Relaxed surfaces of MgPd7Si2 (I4/mmm)

Miller indices refer to the conventional cell with roughly a = 4.0 Å, c = 19.5 Å. A slab's termination, or an adsorbate's site, needn't be the most stable one. Unless it was free, the lattice is the bulk crystal's, which may come from another functional.

A (001) slab (2 Mg, 14 Pd and 4 Si atoms), relaxed in RPBE with the first 12 atoms held:
20
Lattice="5.6987 0 0 0 5.6987 0 0 0 22.136" pbc="T T F"
Pd 4.689 1.01 6.032
Pd 1.84 1.84 6.032
Pd 3.859 3.859 6.032
Pd 1.01 4.689 6.032
Si 2.849 0 7.206
Si 0 2.849 7.206
Pd 1.425 1.425 8.787
Pd 4.274 1.425 8.787
Pd 1.425 4.274 8.787
Pd 4.274 4.274 8.787
Si 0 0 10.306
Si 2.849 2.849 10.306
Pd 1.425 1.425 11.67
Pd 4.274 1.425 11.67
Pd 1.425 4.274 11.67
Pd 4.274 4.274 11.67
Mg 2.849 0 13.627
Mg 0 2.849 13.627
Pd 0 0 13.689
Pd 2.849 2.849 13.689

A (001) slab (2 Mg, 14 Pd and 4 Si atoms), relaxed in RPBE with the first 10 atoms held:
20
Lattice="5.6987 0 0 0 5.6987 0 0 0 22.136" pbc="T T F"
Pd 0 0 5.952
Mg 2.849 0 6.014
Mg 0 2.849 6.014
Pd 2.849 2.849 5.952
Pd 1.425 1.425 7.973
Pd 4.274 1.425 7.973
Pd 1.425 4.274 7.973
Pd 4.274 4.274 7.973
Si 0 0 9.33
Si 2.849 2.849 9.33
Pd 1.406 1.406 10.828
Pd 4.255 1.444 10.828
Pd 1.444 4.255 10.828
Pd 4.293 4.293 10.828
Si 2.849 0 12.408
Si 0 2.849 12.408
Pd 4.696 1.003 13.571
Pd 1.847 1.847 13.571
Pd 3.852 3.852 13.571
Pd 1.003 4.696 13.571

A (001) slab with H added as an adsorbate (1 H, 2 Mg, 14 Pd and 4 Si atoms), relaxed in RPBE with the first 10 atoms held:
21
Lattice="5.6987 0 0 0 5.6987 0 0 0 22.136" pbc="T T F"
Pd 0 0 5.952
Mg 2.849 0 6.014
Mg 0 2.849 6.014
Pd 2.849 2.849 5.952
Pd 1.425 1.425 7.973
Pd 4.274 1.425 7.973
Pd 1.425 4.274 7.973
Pd 4.274 4.274 7.973
Si 0 0 9.33
Si 2.849 2.849 9.33
Pd 1.399 1.399 10.815
Pd 4.242 1.432 10.84
Pd 1.432 4.242 10.84
Pd 4.287 4.287 10.824
Si 5.69 2.807 12.411
Si 2.807 5.69 12.411
Pd 3.772 3.772 13.504
Pd 4.671 0.967 13.598
Pd 0.967 4.671 13.598
Pd 1.769 1.769 13.672
H 0.61 0.61 14.506

A (001) slab with H added as an adsorbate (1 H, 2 Mg, 14 Pd and 4 Si atoms), relaxed in RPBE with the first 12 atoms held:
21
Lattice="5.6987 0 0 0 5.6987 0 0 0 22.136" pbc="T T F"
Pd 4.689 1.01 6.032
Pd 1.84 1.84 6.032
Pd 3.859 3.859 6.032
Pd 1.01 4.689 6.032
Si 2.849 0 7.206
Si 0 2.849 7.206
Pd 1.425 1.425 8.787
Pd 4.274 1.425 8.787
Pd 1.425 4.274 8.787
Pd 4.274 4.274 8.787
Si 0 0 10.306
Si 2.849 2.849 10.306
Pd 1.424 1.424 11.601
Pd 4.273 1.424 11.677
Pd 1.424 4.273 11.677
Pd 4.274 4.274 11.742
Mg 5.597 2.949 13.658
Mg 2.949 5.597 13.658
Pd 0.195 0.195 13.764
Pd 2.653 2.653 13.764
H 1.423 1.423 14.417

A (001) slab with H added as an adsorbate (1 H, 2 Mg, 14 Pd and 4 Si atoms), relaxed in RPBE with the first 10 atoms held:
21
Lattice="5.6987 0 0 0 5.6987 0 0 0 22.136" pbc="T T F"
Pd 0 0 5.952
Mg 2.849 0 6.014
Mg 0 2.849 6.014
Pd 2.849 2.849 5.952
Pd 1.425 1.425 7.973
Pd 4.274 1.425 7.973
Pd 1.425 4.274 7.973
Pd 4.274 4.274 7.973
Si 0 0 9.33
Si 2.849 2.849 9.33
Pd 1.404 1.404 10.818
Pd 4.252 1.446 10.843
Pd 1.447 4.252 10.843
Pd 4.295 4.295 10.818
Si 2.849 0 12.403
Si 0 2.849 12.403
Pd 4.701 0.998 13.61
Pd 1.838 1.837 13.574
Pd 3.862 3.861 13.574
Pd 0.998 4.7 13.611
H 0 0 14.688

A (001) slab with H added as an adsorbate (1 H, 2 Mg, 14 Pd and 4 Si atoms), relaxed in RPBE with the first 12 atoms held:
21
Lattice="5.6987 0 0 0 5.6987 0 0 0 22.136" pbc="T T F"
Pd 4.689 1.01 6.032
Pd 1.84 1.84 6.032
Pd 3.859 3.859 6.032
Pd 1.01 4.689 6.032
Si 2.849 0 7.206
Si 0 2.849 7.206
Pd 1.425 1.425 8.787
Pd 4.274 1.425 8.787
Pd 1.425 4.274 8.787
Pd 4.274 4.274 8.787
Si 0 0 10.306
Si 2.849 2.849 10.306
Pd 1.432 1.431 11.655
Pd 4.275 1.417 11.688
Pd 1.418 4.256 11.657
Pd 4.265 4.293 11.691
Pd 0.041 0.005 13.741
Pd 2.855 2.85 13.676
Mg 5.686 2.848 13.652
Mg 2.806 5.698 13.69
H 1.164 0.075 14.971

A (001) slab with CO added as an adsorbate (1 C, 2 Mg, 1 O, 14 Pd and 4 Si atoms), relaxed in RPBE with the first 12 atoms held:
22
Lattice="5.6987 0 0 0 5.6987 0 0 0 22.136" pbc="T T F"
Pd 4.689 1.01 6.032
Pd 1.84 1.84 6.032
Pd 3.859 3.859 6.032
Pd 1.01 4.689 6.032
Si 2.849 0 7.206
Si 0 2.849 7.206
Pd 1.425 1.425 8.787
Pd 4.274 1.425 8.787
Pd 1.425 4.274 8.787
Pd 4.274 4.274 8.787
Si 0 0 10.306
Si 2.849 2.849 10.306
Pd 1.416 1.416 11.67
Pd 4.281 1.417 11.67
Pd 1.418 4.282 11.67
Pd 4.283 4.282 11.67
Mg 2.851 0 13.614
Mg 0 2.85 13.614
Pd 2.849 2.849 13.634
Pd 0.003 0 13.869
C 5.697 5.698 15.783
O 5.696 5.697 16.943

A (001) slab with CO added as an adsorbate (1 C, 2 Mg, 1 O, 14 Pd and 4 Si atoms), relaxed in RPBE with the first 10 atoms held:
22
Lattice="5.6987 0 0 0 5.6987 0 0 0 22.136" pbc="T T F"
Pd 0 0 5.952
Mg 2.849 0 6.014
Mg 0 2.849 6.014
Pd 2.849 2.849 5.952
Pd 1.425 1.425 7.973
Pd 4.274 1.425 7.973
Pd 1.425 4.274 7.973
Pd 4.274 4.274 7.973
Si 0 0 9.33
Si 2.849 2.849 9.33
Pd 4.248 1.451 10.814
Pd 1.451 4.248 10.814
Pd 1.4 1.4 10.852
Pd 4.299 4.299 10.852
Si 2.849 0 12.401
Si 0 2.849 12.401
Pd 4.715 0.983 13.549
Pd 0.983 4.715 13.549
Pd 1.881 1.881 13.613
Pd 3.818 3.818 13.613
C 2.849 2.849 15.186
O 2.849 2.849 16.355
